Relaxed crystal structures

Pb2BrCl3 (P21/m), relaxed in r2SCAN+rVV10:
{"group": "P2_1/m", "cell": {"a": 7.675, "b": 4.546, "c": 9.119, "beta": 88.73}, "sites": [["Pb", "2e", 0.249, 0.25, 0.1021], ["Pb", "2e", 0.7394, 0.25, 0.4031], ["Br", "2e", 0.0288, 0.25, 0.83], ["Cl", "2e", 0.5195, 0.25, 0.6599], ["Cl", "2e", 0.146, 0.25, 0.4287], ["Cl", "2e", 0.6383, 0.25, 0.0731]]}

Pb2BrCl3 (R3m), relaxed in r2SCAN+rVV10:
{"group": "R3m", "cell": {"a": 4.948, "c": 24.9}, "sites": [["Pb", "3a", 0, 0, 0], ["Pb", "3a", 0, 0, 0.5067], ["Br", "3a", 0, 0, 0.1256], ["Cl", "3a", 0, 0, 0.3729], ["Cl", "3a", 0, 0, 0.6247], ["Cl", "3a", 0, 0, 0.8793]]}

Pb2BrCl3 (Pn-3m), relaxed in r2SCAN+rVV10:
{"group": "Pn-3m", "origin": 2, "cell": {"a": 7.057}, "sites": [["Pb", "4b", 0, 0, 0], ["Br", "2a", 0.25, 0.25, 0.25], ["Cl", "6d", 0.25, 0.75, 0.75]]}

RaPb2Cl6 (Immm), relaxed in r2SCAN+rVV10:
{"group": "Immm", "cell": {"a": 5.084, "b": 14.959, "c": 7.154}, "sites": [["Ra", "2a", 0, 0, 0], ["Pb", "4g", 0, 0.3303, 0], ["Cl", "4j", 0.5, 0, 0.2657], ["Cl", "8l", 0, 0.1739, 0.2608]]}

RaPb2Cl6 (P-3m1), relaxed in r2SCAN+rVV10:
{"group": "P-3m1", "cell": {"a": 5.068, "c": 12.243}, "sites": [["Ra", "1a", 0, 0, 0], ["Pb", "2d", "1/3", "2/3", 0.3435], ["Cl", "2d", "1/3", "2/3", 0.098], ["Cl", "2c", 0, 0, 0.2682], ["Cl", "2d", "1/3", "2/3", 0.5821]]}
